Relaxed structures: Fm-3m KF(100) on R-3m RbTbS2(10-14)

11 cells of KF(100) on 4 of RbTbS2(10-14), with [013] along [1-210]; the film is strained by −0.4% and −4.8% in the plane and +1.1% along its normal. The learned potential PET-MAD placed the film on the substrate, for up to three pairs of terminations. DFT then relaxed up to 6 Å on each side of the interface, with the rest of the substrate held and the rest of the film rigid, and the same atoms of each slab alone.

The interface (77 F, 77 K, 28 Rb, 56 S and 28 Tb atoms), relaxed in r2SCAN+rVV10:
266
Lattice="-8.1239 0 0 -4.062 -17.8783 0 0 0 51.2" pbc="T T F"
S -10.153 -17.387 6.923
S -6.091 -17.387 6.923
Rb -8.118 -11.133 6.883
Rb -4.057 -11.133 6.883
S -6.091 -8.447 6.923
S -2.029 -8.447 6.923
Rb -8.118 -2.194 6.883
Rb -4.057 -2.194 6.883
S -10.154 -13.755 7.347
S -6.092 -13.755 7.347
S -6.092 -4.816 7.347
S -2.03 -4.816 7.347
Tb -8.125 -15.665 7.356
Tb -4.063 -15.665 7.356
Tb -8.125 -6.726 7.356
Tb -4.063 -6.726 7.356
S -8.124 -15.565 9.994
S -4.062 -15.565 9.994
S -8.124 -6.626 9.994
S -4.062 -6.626 9.994
Tb -10.156 -13.659 10.104
Tb -6.094 -13.659 10.104
Rb -10.153 -9.264 10.098
Rb -6.091 -9.264 10.098
Tb -6.094 -4.719 10.104
Tb -2.032 -4.719 10.104
Rb -6.091 -0.325 10.098
Rb -2.029 -0.325 10.098
S -8.124 -11.822 10.319
S -4.062 -11.822 10.319
S -8.124 -2.883 10.319
S -4.062 -2.883 10.319
S -10.155 -13.726 12.883
S -6.093 -13.726 12.883
S -6.093 -4.787 12.883
S -2.031 -4.787 12.883
Rb -8.124 -16.322 13.106
Rb -4.062 -16.322 13.106
Tb -8.124 -11.853 13.106
Tb -4.062 -11.853 13.106
Rb -8.124 -7.383 13.106
Rb -4.062 -7.383 13.106
Tb -8.124 -2.913 13.106
Tb -4.062 -2.913 13.106
S -10.155 -9.979 13.329
S -6.093 -9.979 13.329
S -6.093 -1.04 13.329
S -2.031 -1.04 13.329
S -8.124 -11.88 15.878
S -4.062 -11.88 15.878
S -8.124 -2.941 15.878
S -4.062 -2.941 15.878
Rb -10.155 -14.476 16.101
Rb -6.093 -14.476 16.101
Tb -10.155 -10.007 16.101
Tb -6.093 -10.007 16.101
Rb -6.093 -5.537 16.101
Rb -2.031 -5.537 16.101
Tb -6.093 -1.068 16.101
Tb -2.031 -1.068 16.101
S -8.124 -17.072 16.323
S -4.062 -17.072 16.323
S -8.124 -8.133 16.323
S -4.062 -8.133 16.323
S -10.155 -10.035 18.873
S -6.093 -10.035 18.873
S -6.093 -1.096 18.873
S -2.031 -1.096 18.873
Tb -8.124 -17.1 19.095
Tb -4.062 -17.1 19.095
Rb -8.124 -12.631 19.095
Rb -4.062 -12.631 19.095
Tb -8.124 -8.161 19.095
Tb -4.062 -8.161 19.095
Rb -8.124 -3.692 19.095
Rb -4.062 -3.692 19.095
S -10.155 -15.226 19.318
S -6.093 -15.226 19.318
S -6.093 -6.287 19.318
S -2.031 -6.287 19.318
S -4.06 -17.153 21.894
S -8.129 -17.13 21.869
S -8.122 -8.206 21.871
S -4.062 -8.195 21.882
Rb -2.043 -1.879 22.038
Tb -10.183 -15.28 22.086
Tb -6.07 -15.288 22.09
Rb -10.182 -10.77 22.052
Rb -6.067 -10.766 22.074
Tb -6.099 -6.316 22.131
Tb -2.022 -6.311 22.098
Rb -6.081 -1.875 22.13
S -8.124 -13.382 22.18
S -4.071 -13.407 22.28
S -4.069 -4.476 22.292
S -8.118 -4.442 22.282
Tb -8.138 -13.287 24.78
S -1.983 -6.327 24.846
S -10.116 -15.211 24.881
S -6.138 -15.227 24.884
S -6.12 -6.305 24.94
Rb -8.126 -17.838 25.044
Tb -4.085 -13.338 25.069
Rb -3.994 -8.914 25.099
Rb -8.113 -8.847 25.068
Tb -4.049 -4.461 25.068
Tb -8.168 -4.32 25.068
Rb -4.045 -17.793 25.175
S -10.147 -11.54 25.241
S -2.091 -2.541 25.157
S -6.143 -11.539 25.292
S -6.079 -2.607 25.366
F -3.825 -5.078 27.247
F -4.124 -13.62 27.302
F -8.442 -4.22 27.331
K -1.523 -6.399 27.997
K -5.131 -16.007 28.094
K -9.894 -14.533 28.127
K -7.543 -1.603 28.14
K -3.215 -11.208 28.172
F -2.455 -8.748 28.214
K -4.887 -7.882 28.22
K -6.137 -4.71 28.196
K -2.715 -2.916 28.177
F -10.869 -17.007 28.25
K -6.513 -12.77 28.265
K -8.105 -9.745 28.342
K -8.399 -17.72 28.439
F -7.504 -15.253 28.44
F -7.285 -7.217 28.431
F -1.824 -0.538 28.359
F -8.957 -12.159 28.54
F -5.602 -10.283 28.537
F -5.137 -2.304 28.651
K -10.849 -16.96 30.899
F -5.078 -16.016 30.916
F -9.955 -14.522 30.934
K -2.366 -8.785 30.88
F -4.731 -7.838 30.91
F -1.476 -6.291 30.853
F -6.207 -4.74 30.918
F -2.797 -3.097 30.934
F -7.683 -1.553 30.929
K -1.914 -0.592 30.949
F -8.405 -17.698 31.029
K -7.51 -15.234 30.985
K -4.155 -13.631 31.038
F -6.513 -12.808 30.975
K -8.967 -12.082 31.034
F -3.253 -11.23 30.959
K -5.645 -10.34 31.032
F -8.099 -9.611 31.002
K -7.202 -7.18 30.968
K -3.817 -5.46 31.037
K -8.571 -3.935 31.019
K -5.235 -2.27 31.086
K -8.421 -17.709 33.646
F -10.822 -16.897 33.646
K -5.098 -16.084 33.646
F -7.498 -15.271 33.646
K -9.898 -14.459 33.646
F -4.175 -13.646 33.646
K -6.575 -12.834 33.646
F -8.975 -12.021 33.646
K -3.252 -11.208 33.646
F -5.652 -10.395 33.646
K -8.052 -9.583 33.646
F -2.329 -8.77 33.646
K -4.729 -7.958 33.646
F -7.129 -7.145 33.646
K -9.529 -6.332 33.646
F -3.805 -5.52 33.646
K -6.206 -4.707 33.646
F -8.606 -3.894 33.646
K -2.882 -3.082 33.646
F -5.283 -2.269 33.646
K -7.683 -1.456 33.646
F -1.959 -0.644 33.646
F -8.421 -17.709 36.314
K -10.822 -16.897 36.314
F -5.098 -16.084 36.314
K -7.498 -15.271 36.314
F -9.898 -14.459 36.314
K -4.175 -13.646 36.314
F -6.575 -12.834 36.314
K -8.975 -12.021 36.314
F -3.252 -11.208 36.314
K -5.652 -10.395 36.314
F -8.052 -9.583 36.314
K -2.329 -8.77 36.314
F -4.729 -7.958 36.314
K -7.129 -7.145 36.314
F -9.529 -6.332 36.314
K -3.805 -5.52 36.314
F -6.206 -4.707 36.314
K -8.606 -3.894 36.314
F -2.882 -3.082 36.314
K -5.283 -2.269 36.314
F -7.683 -1.456 36.314
K -1.959 -0.644 36.314
K -8.421 -17.709 38.981
F -10.822 -16.897 38.981
K -5.098 -16.084 38.981
F -7.498 -15.271 38.981
K -9.898 -14.459 38.981
F -4.175 -13.646 38.981
K -6.575 -12.834 38.981
F -8.975 -12.021 38.981
K -3.252 -11.208 38.981
F -5.652 -10.395 38.981
K -8.052 -9.583 38.981
F -2.329 -8.77 38.981
K -4.729 -7.958 38.981
F -7.129 -7.145 38.981
K -9.529 -6.332 38.981
F -3.805 -5.52 38.981
K -6.206 -4.707 38.981
F -8.606 -3.894 38.981
K -2.882 -3.082 38.981
F -5.283 -2.269 38.981
K -7.683 -1.456 38.981
F -1.959 -0.644 38.981
F -8.416 -17.704 41.66
K -10.813 -16.889 41.651
F -5.092 -16.079 41.66
K -7.49 -15.263 41.651
F -9.893 -14.454 41.66
K -4.167 -13.638 41.651
F -6.569 -12.828 41.66
K -8.967 -12.013 41.651
F -3.246 -11.203 41.66
K -5.644 -10.387 41.651
F -8.046 -9.578 41.66
K -2.32 -8.762 41.651
F -4.723 -7.952 41.66
K -7.121 -7.137 41.651
F -9.524 -6.327 41.66
K -3.797 -5.512 41.651
F -6.2 -4.702 41.66
K -8.598 -3.886 41.651
F -2.877 -3.076 41.66
K -5.274 -2.261 41.651
F -7.677 -1.451 41.66
K -1.951 -0.636 41.651
K -8.422 -17.708 44.324
F -10.823 -16.896 44.301
K -5.098 -16.083 44.324
F -7.5 -15.271 44.301
K -9.899 -14.458 44.324
F -4.176 -13.646 44.301
K -6.575 -12.832 44.324
F -8.977 -12.021 44.301
K -3.252 -11.207 44.324
F -5.654 -10.395 44.301
K -8.052 -9.582 44.324
F -2.33 -8.77 44.301
K -4.729 -7.957 44.324
F -7.131 -7.145 44.301
K -9.53 -6.331 44.324
F -3.807 -5.519 44.301
K -6.206 -4.706 44.324
F -8.608 -3.894 44.301
K -2.883 -3.081 44.324
F -5.284 -2.269 44.301
K -7.683 -1.455 44.324
F -1.961 -0.643 44.301

The strained slab of Fm-3m KF(100) alone (77 F and 77 K atoms), relaxed in r2SCAN+rVV10:
154
Lattice="-8.1239 0 0 -4.062 -17.8783 0 0 0 30.24" pbc="T T F"
K -8.418 -17.702 7.103
F -10.822 -16.892 7.128
K -5.099 -16.079 7.107
F -7.499 -15.266 7.134
K -9.898 -14.453 7.11
F -4.176 -13.643 7.134
K -6.572 -12.827 7.11
F -8.974 -12.018 7.132
K -3.25 -11.206 7.11
F -5.651 -10.391 7.132
K -8.052 -9.578 7.107
F -2.327 -8.77 7.129
K -4.725 -7.955 7.11
F -7.127 -7.14 7.128
K -9.524 -6.327 7.108
F -3.802 -5.516 7.137
K -6.202 -4.701 7.109
F -8.605 -3.89 7.137
K -2.881 -3.077 7.128
F -5.28 -2.264 7.133
K -7.68 -1.452 7.104
F -1.956 -0.639 7.132
F -8.421 -17.711 9.782
K -10.819 -16.899 9.79
F -5.096 -16.084 9.781
K -7.494 -15.274 9.795
F -9.897 -14.459 9.783
K -4.171 -13.647 9.793
F -6.574 -12.834 9.784
K -8.974 -12.023 9.792
F -3.253 -11.207 9.783
K -5.649 -10.399 9.793
F -8.052 -9.585 9.782
K -2.325 -8.77 9.792
F -4.727 -7.958 9.783
K -7.127 -7.147 9.792
F -9.528 -6.332 9.782
K -3.804 -5.519 9.793
F -6.204 -4.707 9.784
K -8.602 -3.895 9.797
F -2.882 -3.081 9.785
K -5.28 -2.271 9.794
F -7.683 -1.455 9.782
K -1.956 -0.643 9.79
K -8.417 -17.715 12.459
F -10.817 -16.902 12.459
K -5.093 -16.09 12.459
F -7.493 -15.277 12.459
K -9.894 -14.464 12.459
F -4.17 -13.651 12.459
K -6.57 -12.839 12.459
F -8.97 -12.026 12.459
K -3.247 -11.214 12.459
F -5.647 -10.401 12.459
K -8.047 -9.588 12.459
F -2.324 -8.776 12.459
K -4.724 -7.963 12.459
F -7.124 -7.15 12.459
K -9.524 -6.338 12.459
F -3.801 -5.525 12.459
K -6.201 -4.712 12.459
F -8.601 -3.9 12.459
K -2.878 -3.087 12.459
F -5.278 -2.274 12.459
K -7.678 -1.462 12.459
F -1.954 -0.649 12.459
F -8.417 -17.715 15.127
K -10.817 -16.902 15.127
F -5.093 -16.09 15.127
K -7.493 -15.277 15.127
F -9.894 -14.464 15.127
K -4.17 -13.651 15.127
F -6.57 -12.839 15.127
K -8.97 -12.026 15.127
F -3.247 -11.214 15.127
K -5.647 -10.401 15.127
F -8.047 -9.588 15.127
K -2.324 -8.776 15.127
F -4.724 -7.963 15.127
K -7.124 -7.15 15.127
F -9.524 -6.338 15.127
K -3.801 -5.525 15.127
F -6.201 -4.712 15.127
K -8.601 -3.9 15.127
F -2.878 -3.087 15.127
K -5.278 -2.274 15.127
F -7.678 -1.462 15.127
K -1.954 -0.649 15.127
K -8.417 -17.715 17.795
F -10.817 -16.902 17.795
K -5.093 -16.09 17.795
F -7.493 -15.277 17.795
K -9.894 -14.464 17.795
F -4.17 -13.651 17.795
K -6.57 -12.839 17.795
F -8.97 -12.026 17.795
K -3.247 -11.214 17.795
F -5.647 -10.401 17.795
K -8.047 -9.588 17.795
F -2.324 -8.776 17.795
K -4.724 -7.963 17.795
F -7.124 -7.15 17.795
K -9.524 -6.338 17.795
F -3.801 -5.525 17.795
K -6.201 -4.712 17.795
F -8.601 -3.9 17.795
K -2.878 -3.087 17.795
F -5.278 -2.274 17.795
K -7.678 -1.462 17.795
F -1.954 -0.649 17.795
F -8.411 -17.71 20.473
K -10.809 -16.894 20.464
F -5.088 -16.084 20.473
K -7.485 -15.269 20.464
F -9.888 -14.459 20.473
K -4.162 -13.643 20.464
F -6.565 -12.834 20.473
K -8.962 -12.018 20.464
F -3.241 -11.208 20.473
K -5.639 -10.393 20.464
F -8.042 -9.583 20.473
K -2.316 -8.768 20.464
F -4.718 -7.958 20.473
K -7.116 -7.142 20.464
F -9.519 -6.332 20.473
K -3.793 -5.517 20.464
F -6.195 -4.707 20.473
K -8.593 -3.892 20.464
F -2.872 -3.082 20.473
K -5.27 -2.266 20.464
F -7.672 -1.457 20.473
K -1.946 -0.641 20.464
K -8.417 -17.714 23.137
F -10.819 -16.902 23.114
K -5.093 -16.088 23.137
F -7.495 -15.277 23.114
K -9.894 -14.463 23.137
F -4.172 -13.651 23.114
K -6.571 -12.838 23.137
F -8.972 -12.026 23.114
K -3.247 -11.213 23.137
F -5.649 -10.401 23.114
K -8.048 -9.587 23.137
F -2.325 -8.775 23.114
K -4.724 -7.962 23.137
F -7.126 -7.15 23.114
K -9.525 -6.337 23.137
F -3.803 -5.525 23.114
K -6.201 -4.711 23.137
F -8.603 -3.9 23.114
K -2.878 -3.086 23.137
F -5.279 -2.274 23.114
K -7.678 -1.461 23.137
F -1.956 -0.649 23.114
